Relaxed structures: amorphous Ti51Bi40Nb9 oxide

A learned potential made each cell by melting and quenching, and DFT then relaxed it at 0 K.

A cell of the glass, with its volume free (Bi15Nb3O66Ti18), relaxed in r2SCAN+rVV10:
102
Lattice="11.2484 0 0 0 11.2484 0 0 0 11.2484" pbc="T T T"
Bi 8.572 2.357 0.007
O 4.334 10.658 0.132
Bi 10.099 5.771 0.19
O 6.94 9.714 0.157
O 4.852 4.548 0.543
Ti 5.228 8.969 0.484
Bi 10.22 10.389 0.472
Bi 6.625 5.542 0.927
O 3.407 8.053 0.94
O 3.744 2.098 1.133
O 8.891 0.742 1.441
O 0.866 2.701 1.378
O 0.728 8.17 1.424
O 8.729 3.967 1.501
Bi 5.289 0.705 1.746
Ti 1.958 1.111 1.75
O 0.867 10.926 1.934
O 5.381 9.379 2.196
O 9.145 9.7 2.483
O 3.361 11.246 2.607
Bi 2.063 9.223 2.97
Ti 8.682 0.183 3.187
Bi 1.242 3.816 3.234
Ti 8.519 3.796 3.312
O 7.204 5.147 3.316
Bi 9.662 7.805 3.304
O 7.833 2.128 3.418
O 2.038 1.914 3.529
O 10.404 3.835 3.657
O 4.923 1.617 4.024
O 7.172 10.982 4.068
O 10.18 0.423 4.209
Bi 6.034 9.102 4.328
O 11.122 8.83 4.392
Ti 3.366 0.687 4.519
O 1.695 10.753 4.608
O 4.775 7.01 4.738
O 2.1 7.599 4.792
O 8.31 8.054 4.907
O 10.728 6.146 5.071
O 4.376 10.385 5.068
Bi 6.568 1.907 5.338
O 8.527 4.113 5.3
Bi 6.606 5.718 5.357
Nb 11.244 10.689 5.426
O 0.728 3.435 5.639
O 5.604 3.86 5.614
Ti 10.315 4.451 5.627
Ti 0.556 7.48 5.93
Ti 3.462 7.02 6.014
O 2.906 1.456 6.109
O 9.459 10.345 6.456
Ti 8.528 8.836 6.648
O 6.645 9.238 6.582
O 0.364 0.772 6.662
O 0.907 9.238 6.723
Ti 1.539 2.369 6.92
O 1.685 6.425 6.885
O 4.406 5.659 7
O 10.053 7.758 7.093
O 3.867 8.289 7.249
O 5.333 2.034 7.315
Ti 4.533 3.792 7.364
Bi 4.813 10.295 7.379
O 10.09 4.29 7.457
O 2.734 3.681 7.565
O 7.393 5.566 7.683
O 2.652 10.799 8.389
Bi 10.023 0.809 8.513
Ti 1.31 9.495 8.532
Nb 8.563 4.619 8.622
O 8.274 8.71 8.633
O 6.544 0.201 8.737
O 0.762 2.292 8.669
O 7.866 2.789 8.717
Bi 1.532 5.393 8.965
Bi 5.101 6.996 8.968
O 10.926 10.124 8.992
Ti 6.071 1.943 9.084
O 5.116 3.855 9.104
Ti 10.03 7.969 9.094
O 0.764 7.776 9.173
O 9.894 6.114 9.29
O 5.364 9.159 9.356
O 4.181 1.503 9.667
O 3.114 6.691 9.745
Ti 7.255 9.962 9.672
O 8.687 11.068 10.045
Ti 3.122 0.068 10.144
O 2.404 3.651 10.422
O 7.924 4.985 10.441
O 2.036 9.541 10.406
O 10.588 3.86 10.495
O 10.612 1.269 10.602
Ti 0.729 2.62 10.577
Ti 4.126 3.176 10.878
O 9.762 8.183 10.873
O 1.844 0.963 11.021
O 6.242 2.134 10.991
O 5.762 7.235 11.148
O 0.995 6.006 11.152
Nb 1.885 7.786 11.205

A cell of the glass, with its volume free (Bi13Nb3O63Ti18), relaxed in r2SCAN+rVV10:
97
Lattice="10.7334 0 0 0 10.7334 0 0 0 10.7334" pbc="T T T"
Ti 5.454 3.339 0.074
O 1.028 4.828 0.316
Ti 9.787 8.664 0.341
Bi 1.688 0.21 0.383
O 3.609 3.048 0.491
O 4.04 9.795 0.595
Ti 10.222 3.37 0.829
O 6.262 1.942 0.86
O 9.096 1.757 1.012
O 5.268 6.921 1.041
O 2.454 7.244 0.971
Bi 7.831 5.832 1.24
O 10.635 7.375 1.266
Ti 5.519 0.166 1.404
O 8.236 8.211 1.487
O 6.007 4.52 1.625
Nb 3.965 8.109 1.591
O 10.396 10.113 1.678
O 7.395 10.6 1.772
O 9.298 4.449 2.222
Bi 1.354 5.7 2.297
O 4.238 0.877 2.541
O 0.783 3.538 2.531
O 3.448 4.921 2.543
O 5.473 9.325 2.601
Ti 8.929 0.789 2.69
Ti 5.114 5.732 2.762
O 2.512 9.399 2.826
Ti 7.273 8.81 2.9
Bi 3.072 2.812 3.133
O 6.977 6.757 3.12
O 4.03 7.289 3.276
Bi 0.231 8.696 3.264
O 10.317 1.617 3.616
O 7.69 1.638 3.72
O 8.9 9.77 3.67
Ti 3.545 10.447 3.913
O 5.215 3.038 4.139
Nb 9.988 3.762 4.095
O 2.284 0.903 4.446
O 0.302 5.184 4.563
O 5.247 5.551 4.642
O 8.351 4.35 4.716
O 6.972 8.797 4.865
O 5.441 0.282 4.988
Ti 6.365 1.868 4.977
O 9.357 7.642 5.118
O 2.862 3.616 5.228
Ti 0.487 0.884 5.283
O 0.473 9.702 5.256
Bi 7.386 6.194 5.446
O 3.702 9.342 5.424
Bi 3.262 7.176 5.576
Ti 4.615 4.154 5.737
O 10.614 2.872 5.805
Nb 8.809 9.309 5.755
O 9.375 0.453 5.906
Ti 5.58 9.451 6.169
O 7.446 2.123 6.561
O 5.165 2.572 6.57
O 5.132 7.633 6.594
Bi 1.391 4.583 6.714
O 3.604 5.35 6.922
O 1.126 0.935 6.965
O 6.081 4.777 6.978
O 7.342 9.478 7.116
O 1.766 7.338 7.213
O 9.673 8.939 7.531
Bi 9.35 2.021 7.562
Bi 1.031 9.394 7.611
Bi 3.404 1.48 7.65
O 4.93 10.303 7.69
O 8.479 4.052 7.796
O 7.867 6.718 7.837
Ti 6.487 3.202 7.97
O 2.102 3.175 8.369
O 0.016 5.491 8.368
Bi 5.114 6.297 8.566
Ti 7.969 8.427 8.661
Ti 9.056 5.455 8.807
O 5.008 2.562 9.03
O 7.659 1.882 9.158
O 2.99 0.168 9.328
O 3.624 8.077 9.25
O 6.23 8.363 9.261
Ti 4.66 9.591 9.39
O 3.168 5.301 9.638
Bi 1.678 6.87 9.617
O 6.434 4.475 9.653
O 9.12 7.346 9.843
O 0.619 9.394 10
O 8.57 9.952 9.955
Ti 2.281 3.707 10.15
O 6.002 10.687 10.3
O 9.252 4.337 10.386
Ti 7.736 0.767 10.539
O 0.875 2.294 10.677

A cell of the glass, with its volume free (Bi15Nb3O66Ti18), relaxed in r2SCAN+rVV10:
102
Lattice="11.1117 0 0 0 11.1117 0 0 0 11.1117" pbc="T T T"
O 6.966 7.2 0.126
Bi 0.827 7.469 0.077
O 6.584 1.39 0.159
Ti 5.881 10.871 0.199
O 2.607 3.64 0.31
O 5.01 8.833 0.267
O 1.925 0.8 0.522
O 10.966 4.912 0.561
Ti 6.504 5.316 0.583
O 8.459 5.109 0.681
O 4.532 5.9 0.666
O 7.396 9.688 0.71
O 0.64 9.582 1.311
Bi 8.66 1.656 1.395
O 4.173 2.17 1.524
Bi 3.137 9.553 1.526
Ti 6.207 8.324 1.748
O 2.338 7.43 1.803
Ti 0.913 0.565 2.05
O 6.203 4.015 1.982
O 10.489 7.027 2.067
Bi 9.783 9.267 2.111
O 5.489 10.508 2.142
Ti 2.612 3.336 2.175
Nb 9.837 5.129 2.182
Ti 3.893 6.376 2.309
O 6.202 6.492 2.345
O 10.173 0.393 2.432
O 9.464 3.271 2.483
O 1.123 2.391 2.563
O 2.54 5.087 2.738
O 7.03 1.432 2.777
O 4.51 8.167 2.849
Ti 5.515 2.586 2.925
O 7.299 8.879 3.11
O 1.927 10.952 3.292
O 8.394 5.586 3.452
O 3.748 3.048 3.707
O 11.03 5.006 3.746
Ti 6.643 5.434 3.827
Bi 0.826 7.043 3.902
Nb 6.322 10.767 3.89
O 4.52 5.946 4.168
O 10.421 8.697 4.182
O 6.192 3.699 4.478
O 5.404 1.127 4.557
O 8.055 10.824 4.602
Bi 10.42 3.137 4.886
Bi 8.37 8.405 5.135
O 6.729 6.679 5.211
O 5.661 9.372 5.2
Bi 3.037 4.243 5.336
Nb 4.697 7.624 5.268
O 2.823 7.934 5.359
O 8.135 2.203 5.541
O 1.415 2.749 5.541
Bi 1.517 0.46 5.556
Ti 6.318 2.524 6.022
O 10.484 0.872 6.213
O 0.693 6.401 6.163
Ti 8.552 0.638 6.384
O 4.359 2.949 6.454
O 10.141 4.242 6.692
O 9.066 6.873 6.747
O 4.851 6.921 6.897
O 1.096 9.609 6.878
O 8.127 9.873 6.899
Ti 1.625 7.878 7.005
O 6.513 0.853 7.057
O 6.778 3.685 7.314
O 2.635 0.962 7.359
Ti 10.453 5.834 7.486
Bi 7.143 6.103 7.632
Ti 6.337 10.116 7.816
O 4.612 10.007 7.857
Ti 3.403 2.542 8.025
O 2.795 4.336 8.148
O 8.799 1.051 8.198
O 2.903 8.067 8.189
Bi 10.171 9.388 8.271
O 0.255 7.487 8.403
Bi 10.765 1.811 8.5
O 6.857 8.187 8.51
Bi 2.67 10.302 8.867
O 8.977 5.695 8.964
O 0.153 4.651 9.091
Bi 6.921 2.456 9.246
O 0.164 10.983 9.236
O 4.59 2.3 9.354
O 2.044 2.33 9.481
O 6.738 10.435 9.573
Ti 1.862 4.356 9.732
Bi 4.132 7.24 9.882
O 9.277 2.9 10.127
O 6.42 4.521 10.118
O 2.298 6.063 10.225
Ti 7.556 8.646 10.23
O 9.335 8.673 10.183
Ti 9.669 4.648 10.308
O 2.577 8.682 10.616
O 4.162 0.103 10.657
Ti 3.298 1.825 10.937

A cell of the glass, with its volume free (Bi14Nb4O67Ti18), relaxed in r2SCAN+rVV10:
103
Lattice="11.0291 0 0 0 11.0291 0 0 0 11.0291" pbc="T T T"
O 10.848 7.862 0.14
O 4.091 7.324 0.317
Bi 8.158 1.151 0.367
O 2.827 1.832 0.414
Ti 4.721 2.639 0.413
O 2.107 9.218 0.433
Ti 0.216 9.766 0.399
O 6.517 3.263 0.627
Ti 5.931 7.936 0.732
O 5.859 5.953 1.003
O 0.454 5.327 1.122
Ti 7.374 4.711 1.284
O 9.013 3.715 1.44
Bi 3.721 5.47 1.43
O 7.663 7.789 1.505
Bi 3.577 10.487 1.625
O 0.828 0.089 1.739
Ti 0.262 7.008 1.781
Bi 1.297 2.186 1.927
O 5.384 0.897 2.075
O 10.485 9.084 2.127
O 4.319 3.322 2.212
O 5.473 9.237 2.192
O 8.08 10.3 2.353
O 1.822 7.213 2.708
O 9.685 1.352 2.869
Ti 8.674 8.16 2.912
O 9.918 6.765 3.006
Ti 6.49 10.62 3.037
O 7.067 4.795 3.098
Nb 10.379 10.713 3.249
O 2.944 1.316 3.333
O 4.407 6.487 3.276
Ti 4.795 2.09 3.62
O 3.021 9.585 3.679
O 6.78 1.467 4.023
Bi 8.711 3.066 3.969
Ti 3.236 7.681 4.06
O 7.477 7.616 4.243
Bi 1.059 4.991 4.373
O 9.377 9.489 4.41
O 0.738 10.968 4.401
O 10.827 3.221 4.551
Bi 6.131 5.856 4.693
Ti 2.734 0.092 4.838
O 6.63 10.105 4.811
O 4.939 3.425 4.891
O 4.46 0.806 5.134
O 2.337 6.658 5.34
O 4.493 8.089 5.346
O 8.091 5 5.652
Bi 0.124 8.437 5.716
Ti 7.11 0.736 5.831
O 2.086 3.913 5.945
Ti 7.717 8.809 5.861
O 8.575 1.907 6.017
O 10.919 5.668 6.039
O 2.826 9.791 6.329
O 2.042 1.1 6.376
O 9.222 7.709 6.438
Bi 0.397 2.597 6.694
Bi 4.214 2.611 6.784
O 8.063 10.422 6.783
O 6.42 8.167 6.862
O 0.069 10.22 6.935
Nb 9.205 5.667 6.962
O 6.322 1.742 7.138
Nb 4.491 8.758 7.128
O 4.384 4.74 7.436
Bi 2.356 5.703 7.476
O 0.961 7.761 7.565
O 9.422 3.904 7.706
O 5.341 10.316 7.806
Ti 7.903 2.729 7.91
Nb 1.804 10.647 7.908
O 7.67 6.235 8.129
O 4.136 7.235 8.187
O 0.466 1.082 8.632
O 1.607 3.507 8.616
O 6.749 3.79 8.63
Bi 9.53 10.653 8.638
O 3.079 9.363 8.653
O 2.892 0.862 8.89
O 10.144 6.188 8.89
Bi 5.514 5.439 9.143
O 9.33 8.518 9.147
Ti 0.162 7.686 9.196
O 8.59 1.889 9.357
O 0.607 9.678 9.455
Ti 8.276 7.087 9.616
Ti 5.595 10.751 9.6
Ti 1.67 2.084 9.693
O 1.848 6.954 9.825
O 6.643 7.819 10.083
O 7.315 10.647 10.081
O 5.252 1.381 10.2
Ti 3.033 8.28 10.185
O 4.164 4.108 10.536
Bi 10.191 4.342 10.708
O 4.755 9.582 10.745
O 8.312 5.702 10.891
O 0.336 2.429 11.008
O 9.865 10.87 10.983

A cell of the glass, with its volume free (Bi13Nb3O63Ti18), relaxed in r2SCAN+rVV10:
97
Lattice="10.9163 0 0 0 10.9163 0 0 0 10.9163" pbc="T T T"
O 10.796 0.45 0.13
O 5.783 1.485 0.199
Bi 2.054 5.705 0.544
Ti 9.184 6.065 0.481
O 5.596 6.02 0.642
O 4.215 8.297 0.691
Ti 5.936 8.074 0.924
O 6.77 9.777 0.903
O 8.299 7.56 0.951
Bi 2.648 9.864 0.968
O 2.456 1.327 1.14
Ti 0.642 1.94 1.142
Bi 6.059 3.801 1.164
O 10.905 5.532 1.179
Bi 9.225 9.501 1.183
O 3.881 3.816 1.263
Ti 6.099 0.468 1.637
O 9.921 2.734 1.903
O 0.165 8.628 2.02
O 4.388 10.572 2.032
O 8.59 5.295 2.219
O 7.724 1.203 2.334
O 1.453 3.318 2.415
O 5.129 2.052 2.688
Ti 3.243 2.79 2.727
O 0.182 0.708 2.797
O 6.086 7.627 2.796
O 2.148 6.716 2.994
Bi 10.494 4.433 3.076
Ti 9.297 1.407 3.237
O 6.159 4.884 3.249
Ti 7.424 6.191 3.339
O 2.429 9.66 3.438
Ti 1.098 8.175 3.455
O 6.217 10.432 3.605
O 8.293 8.171 3.729
O 2.807 1.155 3.91
Ti 4.234 10.635 3.921
O 3.48 3.919 4.143
Bi 3.97 6.052 4.101
Ti 1.167 0.22 4.244
O 10.607 7.292 4.393
Ti 6.39 8.814 4.403
Bi 6.488 2.452 4.468
O 9.082 2.673 4.453
O 9.243 10.82 4.467
O 8.361 5.488 4.825
O 4.615 9.096 4.894
O 0.499 9.489 4.87
Nb 9.449 8.999 5.012
O 4.917 1.083 5.216
O 6.198 6.873 5.263
O 0.823 1.297 5.673
O 7.562 9.236 5.875
O 2.924 6.439 5.977
O 6.237 4.003 6.099
Ti 7.107 5.642 6.162
Bi 2.713 2.214 6.271
O 7.09 1.207 6.391
Bi 10.613 6.204 6.351
O 9.825 8.334 6.779
O 3.471 0.125 6.92
Ti 5.477 0.498 6.973
Bi 9.119 1.829 6.967
O 1.483 4.2 6.969
O 8.618 6.14 7.282
O 4.136 4.323 7.501
Nb 2.723 5.512 7.612
O 1.096 7 7.868
O 5.736 9.878 7.89
Ti 5.882 3.568 8.037
O 6.518 5.585 8.114
Bi 7.801 8.986 8.061
O 5.173 1.875 8.193
O 7.786 3.293 8.208
O 10.197 4.207 8.221
O 8.932 10.854 8.151
Bi 3.268 9.446 8.26
O 2.259 2.17 8.432
O 10.671 1.674 8.622
Ti 8.663 4.935 8.74
O 0.989 9.723 8.731
Ti 0.873 3.313 8.843
O 3.827 6.638 8.984
Ti 0.255 7.895 9.292
Ti 10.561 10.878 9.284
O 1.89 4.888 9.404
Nb 5.485 6.156 9.654
O 9.88 6.5 9.679
O 5.422 4.077 9.794
O 6.366 7.779 9.872
O 9.734 9.16 9.987
O 3.515 10.676 9.97
Bi 3.747 1.948 10.195
O 8.041 4.942 10.499
O 1.417 7.636 10.571
O 0.78 3.057 10.666

A cell of the glass, with its volume free (Bi15Nb3O66Ti18), relaxed in r2SCAN+rVV10:
102
Lattice="11.1099 0 0 0 11.1099 0 0 0 11.1099" pbc="T T T"
O 10.535 8.784 0.002
Nb 6.365 8.882 0.185
Bi 7.145 4.704 0.542
O 2.914 10.198 0.647
Ti 8.993 7.683 0.744
O 9.384 3.851 0.867
O 7.055 7.229 0.877
Nb 1.179 9.393 0.864
O 0.431 0.036 1.104
O 3.919 6.71 1.094
O 8.26 9.462 1.069
O 2.432 1.724 1.22
O 5.09 4.238 1.324
Ti 3.321 5.073 1.495
O 5.457 9.381 1.736
Bi 4.441 0.195 2.018
Bi 8.48 0.295 2.04
O 7.3 3.168 2.385
O 9.377 7.117 2.373
O 1.31 8.419 2.355
Ti 1.028 1.326 2.46
O 0.586 3.174 2.564
O 1.996 5.755 2.644
Bi 9.56 3.579 3.035
Ti 5.692 3.776 3.073
O 10.112 1.371 3.229
O 3.71 3.901 3.418
O 6.792 10.99 3.444
O 3.515 10.167 3.509
Bi 3.348 7.977 3.564
O 9.28 9.96 3.637
O 0.882 10.803 3.626
O 2.472 1.535 3.78
O 5.404 2.086 3.837
O 6.223 5.245 4.001
Bi 10.688 7.581 4.017
Bi 7.265 8.812 4.007
Bi 1.585 4.41 4.175
O 10.623 5.402 4.364
Ti 10.429 11.076 4.703
Ti 3.806 2.369 4.814
O 5.07 7.92 5.026
Ti 2.37 10.952 4.997
O 2.208 8.96 5.175
Bi 6.589 0.866 5.446
O 8.917 7.726 5.4
O 4.099 0.612 5.492
O 2.89 5.984 5.478
O 0.764 0.986 5.628
O 8.972 0.732 5.755
O 6.657 9.838 5.798
Bi 5.413 5.811 5.894
O 10.872 9.62 5.896
O 10.329 3.023 6.033
O 4.833 3.548 6.021
O 2.628 2.65 6.37
O 0.476 7.006 6.427
O 7.591 2.919 6.74
Bi 9.971 5.204 6.662
Ti 0.748 2.356 6.876
Bi 4.924 9.235 6.912
Ti 9.68 8.531 6.968
Ti 1.42 9.033 6.965
O 2.232 10.581 7.032
Ti 2.014 6.148 7.054
Ti 9.095 1.915 7.187
O 7.478 5.455 7.174
O 0.928 4.396 7.386
O 8.5 9.566 7.63
Ti 3.887 3.381 7.66
O 6.088 7.613 7.678
O 2.727 7.795 7.675
O 5.531 0.282 7.971
O 3.469 5.087 8.03
O 10.795 1.511 8.072
O 9.432 7.009 8.187
Ti 7.304 3.949 8.312
O 0.049 8.866 8.358
O 8.055 1.068 8.548
O 5.535 2.992 8.529
O 9.146 3.697 8.575
Ti 7.498 6.97 8.596
O 2.543 2.73 8.919
O 1.072 6.114 9.118
Nb 6.101 1.192 9.407
Ti 1.52 4.259 9.488
O 6.846 5.532 9.544
Bi 8.974 10.455 9.648
Ti 11.011 7.431 9.694
O 7.858 8.31 9.892
Bi 3.48 7.038 10.041
O 4.972 8.651 10.089
O 7.375 2.972 10.248
O 0.232 3.344 10.187
Bi 2.39 0.952 10.38
Ti 9.486 2.888 10.43
O 4.545 1.15 10.485
O 1.681 8.137 10.5
O 6.862 10.802 10.508
O 9.81 6.458 10.707
O 9.482 1.235 10.967
O 2.584 4.742 10.959
